Relaxed surfaces of Sc2VFe3 (P63/mmc)

Miller indices refer to the conventional cell with roughly a = 5.1 Å, c = 8.4 Å. A slab's termination, or an adsorbate's site, needn't be the most stable one. Unless it was free, the lattice is the bulk crystal's, which may come from another functional.

A (10-10) slab (18 Fe, 12 Sc and 6 V atoms, net moment 20.1 μB), relaxed in r2SCAN:
36
Lattice="5.0976 0 0 0 8.1368 0 0 0 26.7622" pbc="T T F"
Sc 0 4.53 7.411
Sc 0 7.675 7.411
Fe 2.549 6.103 7.619
Fe 1.211 2.034 8.318
Fe 3.886 2.034 8.318
V 2.549 0.021 8.925
V 2.549 4.048 8.925
Fe 1.209 6.103 9.674
Fe 3.888 6.103 9.674
Sc 0 0.514 10.425
Sc 0 3.555 10.425
Fe 2.549 2.034 10.503
Fe 0 6.103 11.849
Sc 2.549 4.599 11.903
Sc 2.549 7.606 11.903
Fe 1.313 2.034 12.645
Fe 3.784 2.034 12.645
V 0 0 13.381
V 0 4.068 13.381
Fe 1.313 6.103 14.118
Fe 3.784 6.103 14.118
Sc 2.549 0.531 14.86
Fe 0 2.034 14.913
Sc 2.549 3.538 14.86
Sc 0 4.582 16.337
Fe 2.549 6.103 16.259
Sc 0 7.623 16.337
Fe 1.209 2.034 17.088
Fe 3.888 2.034 17.088
V 2.549 4.089 17.837
V 2.549 8.116 17.837
Fe 1.211 6.103 18.445
Fe 3.886 6.103 18.445
Fe 2.549 2.034 19.143
Sc 0 0.461 19.351
Sc 0 3.607 19.351

A (0001) slab (24 Fe, 16 Sc and 8 V atoms, net moment 22 μB), relaxed in r2SCAN:
48
Lattice="5.0976 0 0 0 8.8292 0 0 0 31.1736" pbc="T T F"
V 0 0.005 7.662
Sc 0 3.14 8.049
Sc 2.549 7.079 8.036
Fe 1.327 0.776 9.447
Fe 3.77 0.776 9.447
Fe 0 7.257 9.437
Fe 2.549 2.9 9.475
Fe 1.226 5.146 9.551
Fe 3.872 5.146 9.551
Sc 0 2.943 10.998
Sc 2.549 7.354 10.994
V 2.549 4.409 11.536
V 0 8.828 11.51
Sc 2.549 1.467 12.044
Sc 0 5.892 12.068
Fe 0 1.518 13.55
Fe 1.315 8.07 13.545
Fe 3.782 8.07 13.545
Fe 1.235 3.655 13.562
Fe 3.863 3.655 13.562
Fe 2.549 5.933 13.557
Sc 2.549 1.474 15.057
Sc 0 5.884 15.068
V 2.549 4.416 15.592
V 0 8.828 15.582
Sc 0 2.941 16.117
Sc 2.549 7.36 16.106
Fe 1.314 0.76 17.612
Fe 3.783 0.76 17.612
Fe 2.549 2.896 17.624
Fe 1.233 5.174 17.629
Fe 3.864 5.174 17.629
Fe 0 7.311 17.616
Sc 0 2.947 19.129
Sc 2.549 7.352 19.105
V 0 0.006 19.637
V 2.549 4.416 19.664
Sc 2.549 1.472 20.176
Sc 0 5.89 20.18
Fe 1.323 8.098 21.622
Fe 3.774 8.098 21.622
Fe 0 1.515 21.699
Fe 1.221 3.638 21.727
Fe 3.876 3.638 21.727
Fe 2.549 5.987 21.737
Sc 2.549 1.275 23.125
Sc 0 6.164 23.137
V 2.549 4.41 23.511

A (10-12) slab (24 Fe, 16 Sc and 8 V atoms, net moment 22.7 μB), relaxed in r2SCAN:
48
Lattice="5.0976 0 0 0 12.0068 0 0 0 26.6438" pbc="T T F"
Sc 0 3.127 7.508
Fe 1.269 0.436 7.995
Fe 3.829 0.436 7.995
Sc 2.549 9.902 8.129
Fe 0 5.799 8.557
V 2.549 2.408 8.836
V 0 8.383 8.783
Sc 2.549 6.724 9.314
Fe 0 10.823 9.317
Fe 1.219 4.213 9.871
Fe 3.879 4.213 9.871
Sc 0 1.559 10.225
Sc 2.549 11.773 10.459
Fe 1.327 9.09 10.775
Fe 3.771 9.09 10.775
Sc 0 6.492 11.18
Fe 2.549 2.547 11.396
V 2.549 5.049 11.832
V 0 11.023 11.851
Fe 2.549 7.537 12.237
Sc 0 3.594 12.448
Fe 1.309 0.947 12.823
Fe 3.788 0.947 12.823
Sc 2.549 10.302 13.219
Sc 0 8.509 13.425
Fe 1.239 5.857 13.821
Fe 3.858 5.857 13.821
Sc 2.549 3.21 14.196
Fe 0 11.274 14.407
V 0 1.755 14.812
V 2.549 7.787 14.792
Fe 0 4.256 15.248
Sc 2.549 0.312 15.464
Fe 1.222 9.721 15.869
Fe 3.876 9.721 15.869
Sc 0 7.037 16.185
Sc 2.549 5.245 16.419
Fe 1.33 2.59 16.773
Fe 3.768 2.59 16.773
Sc 0 0.08 17.33
Fe 2.549 7.988 17.327
V 0 4.396 17.808
V 2.549 10.427 17.861
Fe 2.549 1.005 18.087
Sc 0 8.909 18.515
Fe 1.28 6.368 18.649
Fe 3.818 6.368 18.649
Sc 2.549 3.677 19.136

A (10-11) slab (36 Fe, 24 Sc and 12 V atoms, net moment 36.7 μB), relaxed in r2SCAN:
72
Lattice="5.0976 0 0 0 18.5145 0 0 0 26.5409" pbc="T T F"
V 0 4.114 7.599
Sc 2.549 7.3 7.874
Sc 0 16.826 7.872
Fe 0 1.266 8.009
Fe 2.549 10.276 8.008
Sc 2.549 2.431 8.401
Sc 0 11.672 8.432
Fe 1.228 14.326 9.132
Fe 3.87 14.326 9.132
Fe 1.362 5.033 9.199
Fe 3.735 5.033 9.199
V 0 7.133 9.308
V 2.549 16.491 9.344
Fe 1.241 0.075 9.673
Fe 3.857 0.075 9.673
Fe 1.295 9.274 9.669
Fe 3.803 9.274 9.669
Sc 2.549 11.911 10.192
Sc 0 2.671 10.256
Sc 2.549 6.946 10.936
Fe 0 13.223 10.93
Sc 0 16.185 10.916
Fe 2.549 3.945 11.013
V 2.549 1.457 11.313
V 0 10.731 11.317
Sc 0 5.303 11.745
Fe 0 8.23 11.689
Sc 2.549 14.539 11.707
Fe 2.549 17.47 11.711
Sc 0 0.309 12.368
Sc 2.549 9.586 12.368
Fe 1.24 2.883 12.981
Fe 3.857 2.883 12.981
Fe 1.304 12.161 12.961
Fe 3.793 12.161 12.961
V 2.549 5.047 13.27
V 0 14.304 13.27
Fe 1.24 7.211 13.56
Fe 3.857 7.211 13.56
Fe 1.304 16.447 13.58
Fe 3.793 16.447 13.58
Sc 2.549 0.508 14.173
Sc 0 9.784 14.173
Sc 0 4.791 14.796
Fe 2.549 11.138 14.83
Sc 2.549 14.069 14.834
Fe 0 1.864 14.852
V 2.549 8.636 15.228
V 0 17.877 15.224
Fe 2.549 6.149 15.528
Sc 2.549 3.148 15.605
Sc 0 12.423 15.625
Fe 0 15.384 15.611
Sc 0 7.423 16.284
Sc 2.549 16.696 16.349
Fe 1.295 0.819 16.872
Fe 3.803 0.819 16.872
Fe 1.241 10.018 16.868
Fe 3.857 10.018 16.868
V 0 2.96 17.233
V 2.549 12.117 17.197
Fe 1.362 5.06 17.341
Fe 3.735 5.06 17.341
Fe 1.228 14.282 17.409
Fe 3.87 14.282 17.409
Sc 2.549 7.663 18.14
Sc 0 16.936 18.109
Fe 0 8.828 18.532
Fe 2.549 18.332 18.533
Sc 2.549 2.794 18.667
Sc 0 11.782 18.669
V 0 5.98 18.942

A (10-13) slab (30 Fe, 20 Sc and 10 V atoms, net moment 29.5 μB), relaxed in r2SCAN with the first 20 atoms held:
60
Lattice="5.0976 0 0 2.5488 15.5437 0 0 0 26.2387" pbc="T T F"
Sc 2.549 10.804 10.98
Fe 3.784 13.493 11.097
Fe 6.411 13.493 11.097
Sc 2.549 0.6 11.238
Fe 5.098 4.487 11.856
V 2.549 8.021 12.072
Fe 5.098 11.555 12.288
Sc 2.549 15.441 12.906
Fe 1.313 2.549 13.047
Fe 3.784 2.549 13.047
Sc 2.549 5.238 13.164
V 5.098 13.912 13.227
Sc 5.098 7.043 13.291
Fe 3.862 9.732 13.408
Fe 6.333 9.732 13.408
Sc 2.549 12.383 13.549
Fe 2.549 0.725 14.167
V 5.098 4.259 14.383
Fe 2.549 7.794 14.599
Sc 5.098 11.68 15.217
V 5.098 0.639 7.545
Fe 2.549 3.428 7.79
Sc 5.098 7.506 8.236
V 2.549 5.883 8.58
Fe 3.826 10.052 8.558
Fe 6.369 10.052 8.558
Sc 2.549 12.781 8.573
Sc 5.098 14.714 8.675
Sc 5.098 4.219 8.798
Fe 1.358 1.751 8.979
Fe 3.739 1.751 8.979
Fe 2.549 8.267 9.559
V 5.098 11.804 9.774
Fe 2.549 15.273 9.887
Sc 2.549 3.695 10.613
Fe 1.219 6.298 10.679
Fe 3.878 6.298 10.679
Sc 5.098 8.982 10.857
V 5.098 2.152 10.989
Fe 3.789 14.321 15.423
Fe 6.406 14.321 15.423
Sc 5.098 1.478 15.477
V 2.549 10.139 15.48
Sc 2.549 3.292 15.596
Fe 1.324 5.973 15.759
Fe 3.773 5.973 15.759
Sc 5.098 8.603 15.842
Fe 2.549 12.496 16.54
V 2.549 0.469 16.685
Fe 5.098 4.012 16.897
Fe 3.853 10.558 17.527
Fe 6.342 10.558 17.527
Sc 2.549 7.995 17.568
Sc 5.098 13.089 17.806
Fe 1.277 2.219 17.902
Fe 3.821 2.219 17.902
V 5.098 6.349 17.851
Sc 2.549 15.061 17.874
Sc 2.549 4.734 18.227
Fe 5.098 8.766 18.621

A (11-22) slab (30 Fe, 20 Sc and 10 V atoms, net moment 31.4 μB), relaxed in r2SCAN:
60
Lattice="8.8292 0 0 0 9.6017 0 0 0 25.6996" pbc="T T F"
Fe 3.027 0.376 7.658
Sc 7.344 1.556 8.166
Sc 5.878 6.418 8.193
V 4.446 2.153 8.538
V 8.767 7.102 8.505
Fe 3.73 4.571 8.647
Fe 5.143 9.251 8.645
Fe 0.862 9.451 8.633
Sc 1.468 2.615 8.728
Fe 8.044 4.547 8.688
Sc 2.95 7.403 8.763
Fe 5.957 3.809 9.598
Fe 7.313 8.622 9.64
Sc 2.949 0.326 10.439
Sc 1.464 5.131 10.424
Fe 8.098 3.158 10.619
V 0.005 0.759 10.669
Fe 3.644 3.109 10.734
V 4.403 5.548 10.671
Fe 0.779 7.909 10.718
Fe 5.175 7.948 10.653
Sc 7.341 5.984 10.945
Sc 5.91 1.181 10.954
Fe 1.507 2.479 11.765
Fe 2.904 7.262 11.768
Sc 5.883 3.741 12.568
Sc 7.36 8.538 12.568
Fe 3.663 1.803 12.819
V 0 4.189 12.85
Fe 0.751 6.601 12.815
V 4.415 8.99 12.85
Fe 8.078 1.777 12.885
Fe 5.166 6.576 12.88
Sc 2.946 4.637 13.132
Sc 1.469 9.442 13.132
Fe 5.925 1.117 13.932
Fe 7.322 5.9 13.935
Sc 2.92 7.197 14.746
Sc 1.489 2.394 14.755
Fe 3.655 0.43 15.046
Fe 8.05 0.469 14.981
V 4.426 2.83 15.029
Fe 5.185 5.269 14.966
V 8.824 7.619 15.031
Fe 0.731 5.221 15.081
Sc 7.365 3.247 15.275
Sc 5.88 8.052 15.261
Fe 2.872 4.569 16.101
Fe 1.516 9.358 16.059
Sc 5.879 0.975 16.936
Fe 0.786 3.832 17.012
Sc 7.361 5.763 16.972
Fe 5.099 3.807 17.053
Fe 7.968 8.529 17.067
Fe 3.686 8.729 17.055
V 0.062 1.277 17.195
V 4.383 6.225 17.162
Sc 2.952 1.96 17.506
Sc 1.485 6.822 17.534
Fe 5.802 8.002 18.041
